Relaxed surfaces of C9Nb12S6Na (P-31m)

Miller indices refer to the conventional cell with roughly a = 5.5 Å, c = 15.3 Å. A slab's termination, or an adsorbate's site, needn't be the most stable one. Unless it was free, the lattice is the bulk crystal's, which may come from another functional.

A (0001) slab (18 C, 2 Na, 24 Nb and 12 S atoms), relaxed in r2SCAN:
56
Lattice="5.5512 0 0 0 9.6149 0 0 0 30.1376" pbc="T T F"
Na 5.539 0 7.697
S 1.87 0 9.589
S 4.613 1.628 9.596
S 1.848 3.209 9.591
S 4.629 4.807 9.597
S 1.848 6.406 9.591
S 4.613 7.987 9.596
Nb 2.776 4.807 11.245
Nb 5.546 0 11.253
Nb 2.767 1.609 11.252
Nb 0.004 3.211 11.251
Nb 0.004 6.403 11.251
Nb 2.767 8.006 11.252
C 1.844 0 12.503
C 4.623 1.601 12.505
C 1.851 3.204 12.512
C 4.629 4.807 12.514
C 1.851 6.41 12.512
C 4.623 8.014 12.505
Nb 3.694 0 13.74
Nb 0.921 1.603 13.742
Nb 3.703 3.206 13.741
Nb 0.931 4.807 13.742
Nb 3.703 6.409 13.741
Nb 0.921 8.012 13.742
C 5.548 0 15.068
C 2.774 1.602 15.068
C 0.001 3.205 15.07
C 2.779 4.807 15.07
C 0.001 6.41 15.07
C 2.774 8.013 15.068
Nb 1.845 0 16.396
Nb 4.623 1.602 16.397
Nb 1.855 3.205 16.395
Nb 4.632 4.807 16.397
Nb 1.855 6.41 16.395
Nb 4.623 8.013 16.397
C 3.698 0 17.624
C 0.924 1.603 17.625
C 3.703 3.206 17.633
C 0.931 4.807 17.635
C 3.703 6.409 17.633
C 0.924 8.012 17.625
Nb 0 0 18.892
Nb 2.771 1.596 18.887
Nb 0.008 3.199 18.885
Nb 2.78 4.807 18.884
Nb 0.008 6.416 18.885
Nb 2.771 8.019 18.887
S 3.698 0 20.541
S 0.928 1.599 20.546
S 3.714 3.18 20.542
S 0.906 4.807 20.548
S 3.714 6.435 20.542
S 0.928 8.016 20.546
Na 2.787 4.807 22.441

A (11-20) slab (36 C, 4 Na, 48 Nb and 24 S atoms), relaxed in r2SCAN:
112
Lattice="9.6149 0 0 0 15.3176 0 0 0 28.6979" pbc="T T F"
Nb 1.606 3.49 7.611
Nb 4.807 3.485 7.605
Nb 8.009 3.49 7.611
S 0 5.321 8.02
S 3.208 5.306 7.998
S 6.407 5.306 7.998
C 0 2.333 8.372
C 3.202 2.325 8.368
C 6.413 2.325 8.368
Nb 4.807 1.248 9.512
Nb 1.602 1.25 9.514
Nb 8.013 1.25 9.514
Nb 0 3.834 10.115
Nb 3.208 3.839 10.108
Nb 6.407 3.839 10.108
C 0 15.28 10.313
C 3.205 15.281 10.315
C 6.41 15.281 10.315
Na 0 7.654 10.39
S 4.807 5.49 11.036
C 1.605 2.567 11.117
C 4.807 2.565 11.113
C 8.01 2.567 11.117
S 1.616 5.489 11.052
S 7.998 5.489 11.052
Nb 1.601 14.105 11.324
Nb 4.807 14.102 11.325
Nb 8.014 14.105 11.324
S 3.205 9.931 11.749
S 6.41 9.931 11.749
S 0 9.975 11.722
C 0 12.782 12.037
C 3.205 12.78 12.033
C 6.41 12.78 12.033
Nb 0 1.361 12.132
Nb 3.206 1.359 12.131
Nb 6.409 1.359 12.131
Na 4.807 7.777 12.773
Nb 1.61 11.448 12.818
Nb 4.807 11.444 12.816
Nb 8.005 11.448 12.818
Nb 1.606 3.873 12.981
Nb 4.807 3.872 12.981
Nb 8.008 3.873 12.981
C 1.603 15.314 12.984
C 4.807 15.313 12.984
C 8.012 15.314 12.984
C 0 2.65 13.943
C 3.205 2.652 13.946
C 6.41 2.652 13.946
S 0 5.515 13.934
S 3.205 5.523 13.955
S 6.41 5.523 13.955
Nb 0 13.98 13.951
Nb 3.206 13.982 13.951
Nb 6.409 13.982 13.951
Nb 1.602 1.336 14.747
Nb 4.807 1.338 14.747
Nb 8.013 1.336 14.747
S 1.603 9.795 14.743
S 8.012 9.795 14.743
S 4.807 9.803 14.764
C 1.603 12.666 14.752
C 4.807 12.668 14.755
C 8.012 12.666 14.752
C 0 0.005 15.713
C 3.205 0.004 15.714
C 6.41 0.004 15.714
Nb 0 11.445 15.717
Nb 3.201 11.445 15.716
Nb 6.414 11.445 15.716
Nb 0 3.874 15.881
Nb 3.198 3.87 15.88
Nb 6.417 3.87 15.88
Na 0 7.54 15.925
Nb 1.601 13.958 16.567
Nb 4.807 13.957 16.565
Nb 8.013 13.958 16.567
C 1.603 2.538 16.665
C 4.807 2.536 16.661
C 8.012 2.538 16.665
S 1.603 5.387 16.949
S 8.012 5.387 16.949
S 4.807 5.343 16.976
Nb 0 1.216 17.373
Nb 3.207 1.213 17.374
Nb 6.408 1.213 17.374
S 3.191 9.829 17.646
S 6.424 9.829 17.646
C 0 12.752 17.585
C 3.203 12.75 17.581
C 6.412 12.75 17.581
S 0 9.827 17.662
Na 4.807 7.663 18.307
C 1.603 0.036 18.383
C 4.807 0.038 18.385
C 8.012 0.036 18.383
Nb 1.599 11.478 18.59
Nb 4.807 11.483 18.582
Nb 8.016 11.478 18.59
Nb 0 14.07 19.186
Nb 3.206 14.067 19.184
Nb 6.409 14.067 19.184
C 1.605 12.992 20.33
C 4.807 12.985 20.326
C 8.01 12.992 20.33
S 1.6 10.011 20.699
S 4.807 9.997 20.678
S 8.015 10.011 20.699
Nb 0 11.832 21.093
Nb 3.201 11.828 21.087
Nb 6.414 11.828 21.087

A (2-1-13) slab (45 C, 5 Na, 60 Nb and 30 S atoms), relaxed in r2SCAN with the first 47 atoms held:
140
Lattice="9.6149 0 0 4.8074 17.4346 0 0 0 26.649" pbc="T T F"
S 9.615 3.045 11.447
S 3.198 3.039 11.458
S 6.417 3.039 11.458
Na 4.807 5.403 11.685
S 3.198 7.768 11.912
S 6.417 7.768 11.912
S 9.615 7.762 11.923
Nb 3.205 0.702 12.288
Nb 6.41 0.702 12.288
Nb 9.615 0.699 12.287
C 6.41 16.589 12.501
C 9.615 16.59 12.5
C 12.82 16.589 12.501
Nb 4.807 15.067 12.725
Nb 8.013 15.066 12.726
Nb 11.217 15.066 12.726
C 6.41 13.458 12.904
C 9.615 13.458 12.904
C 12.82 13.458 12.904
Nb 4.807 11.849 13.083
Nb 8.013 11.849 13.083
Nb 11.217 11.849 13.083
C 3.205 10.326 13.308
C 6.41 10.326 13.308
C 9.615 10.326 13.308
Nb 4.807 8.781 13.521
Nb 8.012 8.779 13.52
Nb 11.217 8.779 13.52
S 1.61 1.713 13.896
S 4.807 1.719 13.885
S 8.005 1.713 13.896
Na 9.615 4.078 14.124
S 4.807 6.436 14.362
S 8.005 6.442 14.351
S 11.224 6.442 14.351
Nb 6.41 16.811 14.727
Nb 9.615 16.808 14.726
Nb 12.82 16.811 14.727
C 4.807 15.264 14.939
C 8.012 15.264 14.939
C 11.218 15.264 14.939
Nb 6.41 13.741 15.164
Nb 9.615 13.741 15.164
Nb 12.82 13.741 15.164
C 4.807 12.132 15.343
C 8.012 12.132 15.343
C 11.217 12.132 15.343
Nb 3.213 2.947 7.444
Nb 6.402 2.947 7.444
Nb 9.615 2.935 7.432
C 1.606 1.562 7.543
C 4.807 1.559 7.543
C 8.009 1.562 7.543
Nb 3.205 0.048 8.015
Nb 6.409 0.048 8.015
Nb 9.615 0.046 8.014
C 6.41 15.954 8.058
C 9.615 15.954 8.058
C 12.82 15.954 8.058
C 6.412 12.851 8.396
C 9.615 12.851 8.394
C 12.818 12.851 8.396
Nb 4.807 14.494 8.428
Nb 8.012 14.497 8.427
Nb 11.217 14.497 8.427
S 1.599 4.374 8.635
S 8.016 4.374 8.635
S 4.807 4.363 8.673
Nb 4.807 11.557 8.807
Nb 8.015 11.559 8.803
Nb 11.215 11.559 8.803
S 8.009 9.149 9.286
S 11.22 9.149 9.286
S 4.807 9.162 9.297
Na 9.615 6.683 9.411
Nb 1.601 2.059 9.801
Nb 4.807 2.054 9.803
Nb 8.014 2.059 9.801
C 3.203 0.461 10.045
C 6.412 0.461 10.045
C 9.615 0.463 10.043
Nb 6.41 16.317 10.349
Nb 9.615 16.312 10.346
Nb 12.82 16.317 10.349
C 4.807 14.778 10.499
C 8.012 14.778 10.5
C 11.218 14.778 10.5
Nb 6.413 13.189 10.706
Nb 9.615 13.188 10.708
Nb 12.816 13.189 10.706
C 4.807 11.637 10.903
C 8.013 11.629 10.901
C 11.217 11.629 10.901
Nb 3.208 10.08 11.033
Nb 6.407 10.08 11.033
Nb 9.615 10.084 11.038
Nb 3.213 10.527 15.471
Nb 6.402 10.527 15.471
Nb 9.615 10.527 15.472
C 4.807 9.009 15.747
C 8.013 9.011 15.744
C 11.217 9.011 15.744
Nb 3.198 7.47 15.968
Nb 6.417 7.47 15.968
Nb 9.615 7.454 15.989
S 9.615 0.348 16.367
S 3.202 0.35 16.379
S 6.413 0.35 16.379
Na 4.807 2.808 16.516
S 3.193 5.172 17.15
S 6.421 5.172 17.15
S 9.615 5.168 17.144
Nb 4.807 15.424 17.287
Nb 8.016 15.443 17.291
Nb 11.214 15.443 17.291
Nb 4.807 12.375 17.409
Nb 8.014 12.387 17.406
Nb 11.215 12.387 17.406
C 6.411 13.885 17.381
C 9.615 13.884 17.38
C 12.819 13.885 17.381
C 3.204 10.876 17.734
C 6.411 10.876 17.734
C 9.615 10.877 17.725
Nb 4.807 9.315 17.828
Nb 8.011 9.337 17.82
Nb 11.218 9.337 17.82
C 3.191 7.866 18.241
C 6.424 7.866 18.241
C 9.615 7.872 18.265
Nb 8.033 6.462 18.536
Nb 11.197 6.462 18.536
Nb 4.807 6.431 18.576
S 9.615 16.206 18.938
S 6.413 16.216 18.965
S 12.817 16.216 18.965
Na 9.615 1.009 19.085
S 4.807 5.703 20.648
S 8.558 5.684 20.727
S 10.672 5.684 20.727

A (2-1-13) slab (45 C, 5 Na, 60 Nb and 30 S atoms), relaxed in r2SCAN with the first 50 atoms held:
140
Lattice="9.6149 0 0 4.8074 17.4346 0 0 0 26.7853" pbc="T T F"
Nb 4.807 11.849 11.247
Nb 8.013 11.849 11.246
Nb 11.217 11.849 11.246
C 3.205 10.326 11.471
C 6.41 10.326 11.471
C 9.615 10.326 11.472
Nb 4.807 8.781 11.685
Nb 8.012 8.779 11.684
Nb 11.217 8.779 11.684
S 4.807 1.719 12.049
S 1.61 1.713 12.06
S 8.005 1.713 12.06
Na 9.615 4.078 12.287
S 4.807 6.436 12.525
S 8.005 6.442 12.515
S 11.224 6.442 12.515
Nb 6.41 16.811 12.89
Nb 9.615 16.808 12.889
Nb 12.82 16.811 12.89
C 4.807 15.264 13.102
C 8.012 15.264 13.103
C 11.218 15.264 13.103
Nb 6.41 13.741 13.328
Nb 9.615 13.741 13.328
Nb 12.82 13.741 13.328
C 4.807 12.132 13.506
C 8.012 12.132 13.506
C 11.217 12.132 13.506
Nb 3.205 10.523 13.685
Nb 6.41 10.523 13.685
Nb 9.615 10.523 13.685
C 4.807 9 13.91
C 8.012 9 13.91
C 11.218 9 13.91
Nb 3.205 7.454 14.122
Nb 6.41 7.454 14.122
Nb 9.615 7.456 14.124
S 3.198 0.388 14.498
S 6.417 0.388 14.498
S 9.615 0.394 14.487
Na 4.807 2.752 14.726
S 3.198 5.116 14.953
S 6.417 5.116 14.953
S 9.615 5.11 14.964
Nb 4.807 15.483 15.328
Nb 8.012 15.485 15.329
Nb 11.217 15.485 15.329
C 6.41 13.938 15.541
C 9.615 13.938 15.541
C 12.82 13.938 15.541
Na 9.615 7.199 7.408
S 8.006 9.373 7.443
S 11.224 9.373 7.443
S 4.807 9.367 7.479
Nb 1.595 1.674 8.045
Nb 4.807 1.666 8.034
Nb 8.02 1.674 8.045
C 3.202 0.293 8.147
C 6.413 0.293 8.147
C 9.615 0.289 8.149
Nb 6.41 16.221 8.613
Nb 9.615 16.222 8.612
Nb 12.819 16.221 8.613
C 4.807 14.704 8.684
C 8.012 14.704 8.681
C 11.217 14.704 8.681
C 4.807 11.696 9.023
C 8.012 11.694 9.025
C 11.218 11.694 9.025
Nb 6.409 13.184 9.015
Nb 9.615 13.194 9.016
Nb 12.82 13.184 9.015
Nb 3.21 10.144 9.128
Nb 6.405 10.144 9.128
Nb 9.615 10.166 9.135
S 3.207 3.085 9.261
S 6.408 3.085 9.261
S 9.615 3.085 9.284
Na 4.807 5.402 9.969
S 3.2 7.799 10.033
S 6.415 7.799 10.033
S 9.615 7.799 10.056
Nb 9.615 0.746 10.408
Nb 3.206 0.753 10.406
Nb 6.409 0.753 10.406
C 6.411 16.586 10.654
C 9.615 16.587 10.652
C 12.818 16.586 10.654
Nb 4.807 15.027 10.95
Nb 8.012 15.029 10.95
Nb 11.217 15.029 10.95
C 6.41 13.452 11.093
C 9.615 13.452 11.093
C 12.82 13.452 11.093
Nb 4.807 12.471 15.725
Nb 8.012 12.473 15.726
Nb 11.218 12.473 15.726
C 3.204 10.825 15.906
C 6.41 10.825 15.906
C 9.615 10.825 15.907
Nb 4.807 9.237 16.052
Nb 8.013 9.236 16.053
Nb 11.216 9.236 16.053
C 3.203 7.687 16.355
C 6.412 7.687 16.355
C 9.615 7.685 16.358
Nb 4.807 6.088 16.605
Nb 8.015 6.083 16.607
Nb 11.215 6.083 16.607
S 6.416 16.464 16.978
S 9.615 16.454 16.968
S 12.814 16.464 16.978
Na 9.615 1.401 17.102
S 1.599 3.762 17.744
S 4.807 3.771 17.708
S 8.016 3.762 17.744
Nb 6.405 14.131 17.899
Nb 9.615 14.142 17.905
Nb 12.825 14.131 17.899
Nb 3.204 11.089 17.972
Nb 6.411 11.089 17.972
Nb 9.615 11.093 17.972
C 4.807 12.583 17.967
C 8.01 12.581 17.962
C 11.219 12.581 17.962
C 4.807 9.578 18.317
C 8.013 9.578 18.316
C 11.217 9.578 18.316
Nb 3.206 8.058 18.393
Nb 6.409 8.058 18.393
Nb 9.615 8.061 18.395
C 8.008 6.55 18.863
C 11.222 6.55 18.863
C 4.807 6.554 18.862
Nb 3.214 5.167 18.964
Nb 6.401 5.167 18.964
Nb 9.615 5.18 18.975
S 4.807 14.893 19.555
S 8.012 14.856 19.565
S 11.218 14.856 19.565

A (2-1-12) slab (36 C, 4 Na, 48 Nb and 24 S atoms), relaxed in r2SCAN:
112
Lattice="9.6149 0 0 0 16.2925 0 0 0 25.2687" pbc="T T F"
Nb 0 3.199 7.465
Nb 3.21 3.211 7.473
Nb 6.405 3.211 7.473
C 1.606 1.863 7.8
C 4.807 1.861 7.8
C 8.009 1.863 7.8
S 1.596 4.801 8.439
S 8.019 4.801 8.439
S 1.597 9.725 8.377
S 8.017 9.725 8.377
S 4.807 9.766 8.381
Nb 0 0.455 8.507
Nb 3.205 0.456 8.509
Nb 6.41 0.456 8.509
S 4.807 4.793 8.472
Na 0 7.378 8.673
C 1.602 15.266 8.824
C 4.807 15.265 8.823
C 8.013 15.266 8.824
Nb 0 13.815 9.376
Nb 3.206 13.812 9.376
Nb 6.409 13.812 9.376
C 1.602 12.326 9.595
C 4.807 12.331 9.595
C 8.013 12.326 9.595
Nb 1.597 2.695 9.95
Nb 4.807 2.688 9.95
Nb 8.017 2.695 9.95
Nb 0 10.81 9.886
Nb 3.206 10.8 9.877
Nb 6.409 10.8 9.877
C 0 1.154 10.46
C 3.203 1.152 10.461
C 6.412 1.152 10.461
Nb 1.6 15.96 11.006
Nb 4.807 15.958 11.008
Nb 8.014 15.96 11.006
S 3.197 8.605 11.137
S 6.418 8.605 11.137
Na 4.807 6.279 11.15
S 0 8.6 11.169
C 0 14.388 11.349
C 3.205 14.388 11.348
C 6.41 14.388 11.348
S 0 3.939 11.389
S 3.195 3.93 11.39
S 6.42 3.93 11.39
Nb 1.603 12.804 11.807
Nb 4.807 12.801 11.803
Nb 8.012 12.804 11.807
C 0 11.297 12.123
C 3.204 11.296 12.119
C 6.411 11.296 12.119
Nb 3.203 1.745 12.648
Nb 6.412 1.745 12.648
Nb 1.604 9.819 12.621
Nb 4.807 9.819 12.616
Nb 8.01 9.819 12.621
Nb 0 1.745 12.653
C 1.603 0.268 13.15
C 4.807 0.267 13.146
C 8.012 0.268 13.15
Nb 0 15.055 13.465
Nb 3.205 15.053 13.462
Nb 6.41 15.053 13.462
S 1.612 7.634 13.878
S 4.807 7.625 13.88
S 8.003 7.634 13.878
C 1.603 13.469 13.921
C 4.807 13.468 13.92
C 8.012 13.469 13.921
S 1.611 2.959 14.132
S 4.807 2.964 14.1
S 8.004 2.959 14.132
Na 0 5.285 14.118
Nb 0 11.898 14.261
Nb 3.207 11.897 14.262
Nb 6.408 11.897 14.262
C 1.605 10.412 14.808
C 4.807 10.41 14.809
C 8.01 10.412 14.808
Nb 0 8.876 15.319
Nb 3.21 8.869 15.319
Nb 6.405 8.869 15.319
Nb 1.602 0.764 15.392
Nb 4.807 0.754 15.382
Nb 8.013 0.764 15.392
C 0 15.526 15.674
C 3.206 15.531 15.674
C 6.409 15.531 15.674
Nb 1.602 14.044 15.893
Nb 4.807 14.042 15.893
Nb 8.013 14.044 15.893
C 0 12.592 16.445
C 3.205 12.591 16.444
C 6.41 12.591 16.444
Na 4.807 4.186 16.596
S 0 6.771 16.797
S 3.212 6.763 16.83
S 6.403 6.763 16.83
Nb 1.602 11.108 16.76
Nb 4.807 11.109 16.762
Nb 8.013 11.108 16.76
S 0 1.798 16.888
S 3.21 1.839 16.892
S 6.405 1.839 16.892
C 0 9.703 17.469
C 3.201 9.701 17.469
C 6.414 9.701 17.469
Nb 1.598 8.353 17.796
Nb 4.807 8.365 17.804
Nb 8.017 8.353 17.796

A (2-1-12) slab (36 C, 4 Na, 48 Nb and 24 S atoms), relaxed in r2SCAN with the first 47 atoms held:
112
Lattice="9.6149 0 0 0 16.2925 0 0 0 24.8079" pbc="T T F"
Nb 0 1.694 10.451
Nb 3.205 1.697 10.452
Nb 6.41 1.697 10.452
Nb 1.602 9.867 10.461
Nb 4.807 9.87 10.462
Nb 8.012 9.867 10.461
C 1.603 0.199 10.894
C 4.807 0.199 10.893
C 8.012 0.199 10.894
Nb 0 15.019 11.344
Nb 3.205 15.019 11.344
Nb 6.41 15.019 11.344
S 1.61 7.681 11.632
S 4.807 7.677 11.644
S 8.005 7.681 11.632
Na 0 5.309 11.761
C 1.602 13.455 11.761
C 4.807 13.455 11.761
C 8.012 13.455 11.761
S 1.61 2.937 11.89
S 4.807 2.942 11.879
S 8.005 2.937 11.89
Nb 0 11.891 12.179
Nb 3.205 11.892 12.179
Nb 6.41 11.892 12.179
C 1.603 10.419 12.629
C 4.807 10.419 12.63
C 8.012 10.419 12.629
Nb 4.807 0.748 13.061
Nb 1.602 0.751 13.062
Nb 8.012 0.751 13.062
Nb 0 8.924 13.071
Nb 3.205 8.922 13.071
Nb 6.41 8.922 13.071
C 0 15.546 13.503
C 3.205 15.546 13.503
C 6.41 15.546 13.503
Nb 1.602 14.074 13.954
Nb 4.807 14.074 13.953
Nb 8.013 14.074 13.954
S 3.198 6.735 14.242
S 6.417 6.735 14.242
S 0 6.731 14.253
Na 4.807 4.363 14.371
C 0 12.51 14.371
C 3.205 12.51 14.371
C 6.41 12.51 14.371
C 1.604 12.031 7.6
C 4.807 12.043 7.598
C 8.011 12.031 7.6
Nb 4.807 2.337 7.957
Nb 1.595 2.35 7.967
Nb 8.02 2.35 7.967
Nb 0 10.932 8.022
Nb 3.21 10.939 8.019
Nb 6.405 10.939 8.019
C 0 0.99 8.24
C 3.2 0.992 8.24
C 6.415 0.992 8.24
S 3.2 8.65 8.883
S 6.415 8.65 8.883
S 0 8.662 8.907
Nb 1.6 15.869 8.889
Nb 4.807 15.868 8.889
Nb 8.014 15.869 8.889
S 0 3.881 9.034
S 3.208 3.886 8.999
S 6.407 3.886 8.999
C 0 14.406 9.212
C 3.203 14.411 9.213
C 6.412 14.411 9.213
Na 4.807 6.264 9.329
Nb 1.604 12.912 9.55
Nb 8.011 12.912 9.55
Nb 4.807 12.916 9.553
C 0 11.382 10.069
C 3.208 11.377 10.067
C 6.407 11.377 10.067
S 0 1.975 14.516
S 3.207 1.96 14.572
S 6.408 1.96 14.572
Nb 1.613 10.976 14.746
Nb 4.807 10.965 14.74
Nb 8.002 10.976 14.746
C 0 9.518 15.219
C 3.203 9.506 15.202
C 6.412 9.506 15.202
Nb 1.596 8.088 15.596
Nb 4.807 8.093 15.598
Nb 8.019 8.088 15.596
Nb 3.111 16.031 15.722
Nb 6.504 16.031 15.722
Nb 0 16.081 15.784
C 1.595 14.563 16.11
C 8.02 14.563 16.11
C 4.807 14.729 16.348
Nb 0 13.094 16.37
Nb 3.215 13.066 16.386
Nb 6.4 13.066 16.386
Na 0 3.006 17.047
C 4.807 11.645 16.967
C 1.605 11.654 16.979
C 8.01 11.654 16.979
Nb 0 10.214 17.221
Nb 3.213 10.183 17.212
Nb 6.402 10.183 17.212
S 1.627 0.867 17.308
S 7.988 0.867 17.308
S 4.807 16.196 17.501
S 1.597 8.482 18.032
S 4.807 8.464 18.031
S 8.018 8.482 18.032

A (2-1-11) slab (36 C, 4 Na, 48 Nb and 24 S atoms), relaxed in r2SCAN with the first 49 atoms held:
112
Lattice="9.6149 0 0 4.8074 15.5671 0 0 0 27.1156" pbc="T T F"
S 9.615 4.727 11.339
S 3.198 4.725 11.351
S 6.417 4.725 11.351
Nb 1.602 0.482 11.519
Nb 4.807 0.482 11.518
Nb 8.013 0.482 11.519
Nb 4.807 10.825 11.512
Nb 8.012 10.822 11.512
Nb 11.217 10.822 11.512
C 4.807 14.577 12.192
C 8.012 14.577 12.192
C 11.217 14.577 12.192
Nb 3.205 2.765 12.873
Nb 6.41 2.765 12.873
Nb 9.615 2.763 12.872
Nb 6.41 13.106 12.866
Nb 9.615 13.105 12.866
Nb 12.82 13.106 12.866
S 4.807 8.861 13.045
S 8.005 8.863 13.033
S 11.224 8.863 13.033
C 1.603 1.363 13.559
C 4.807 1.363 13.558
C 8.012 1.363 13.559
Na 9.615 6.546 13.558
C 4.807 11.73 13.557
C 8.012 11.73 13.557
C 11.218 11.73 13.557
S 1.61 4.23 14.082
S 4.807 4.232 14.07
S 8.005 4.23 14.082
Nb 3.205 10.327 14.243
Nb 6.41 10.327 14.243
Nb 9.615 10.33 14.243
Nb 4.807 15.554 14.249
Nb 8.013 15.554 14.25
Nb 11.217 15.554 14.25
C 6.41 14.082 14.923
C 9.615 14.082 14.923
C 12.82 14.082 14.923
Nb 1.602 2.27 15.604
Nb 4.807 2.268 15.603
Nb 8.012 2.27 15.604
Nb 4.807 12.611 15.597
Nb 8.013 12.611 15.597
Nb 11.217 12.611 15.597
S 3.198 8.368 15.764
S 6.417 8.368 15.764
S 9.615 8.366 15.776
Nb 3.198 3.45 7.548
Nb 6.416 3.45 7.548
Nb 9.615 3.452 7.545
C 1.603 2.155 8.052
C 4.807 2.16 8.055
C 8.012 2.155 8.052
S 1.601 5.155 8.299
S 4.807 5.162 8.303
S 8.014 5.155 8.299
Nb 3.205 0.865 8.956
Nb 6.41 0.865 8.956
Nb 9.615 0.865 8.956
C 6.41 15.007 9.512
C 9.615 15.008 9.513
C 12.82 15.007 9.512
Nb 1.603 3.301 10.063
Nb 4.807 3.295 10.066
Nb 8.011 3.301 10.063
S 3.205 9.542 10.173
S 6.41 9.542 10.173
S 9.615 9.582 10.178
Nb 4.807 13.674 10.321
Nb 8.014 13.672 10.322
Nb 11.215 13.672 10.322
Na 4.807 7.198 10.594
C 3.204 1.854 10.786
C 6.411 1.854 10.786
C 9.615 1.854 10.784
C 9.615 12.273 10.847
C 6.41 12.273 10.852
C 12.82 12.273 10.852
C 3.203 0.828 16.264
C 6.412 0.828 16.264
C 9.615 0.821 16.26
C 6.41 11.237 16.332
C 9.615 11.232 16.333
C 12.819 11.237 16.332
Na 4.807 5.904 16.449
Nb 6.41 14.991 16.792
Nb 9.615 14.992 16.791
Nb 12.82 14.991 16.792
S 3.202 3.577 16.934
S 6.413 3.577 16.934
S 9.615 3.486 16.999
Nb 4.807 9.8 17.05
Nb 8.004 9.802 17.06
Nb 11.225 9.802 17.06
Na 9.615 6.085 17.437
C 4.807 13.659 17.604
C 8.013 13.658 17.603
C 11.217 13.658 17.603
Nb 6.41 12.236 18.16
Nb 9.615 12.236 18.159
Nb 12.82 12.236 18.16
S 4.807 7.937 18.826
S 8.01 7.944 18.861
S 11.219 7.944 18.861
C 4.807 10.945 19.058
C 8.01 10.944 19.064
C 11.22 10.944 19.064
Nb 3.213 9.656 19.577
Nb 6.402 9.656 19.577
Nb 9.615 9.67 19.591
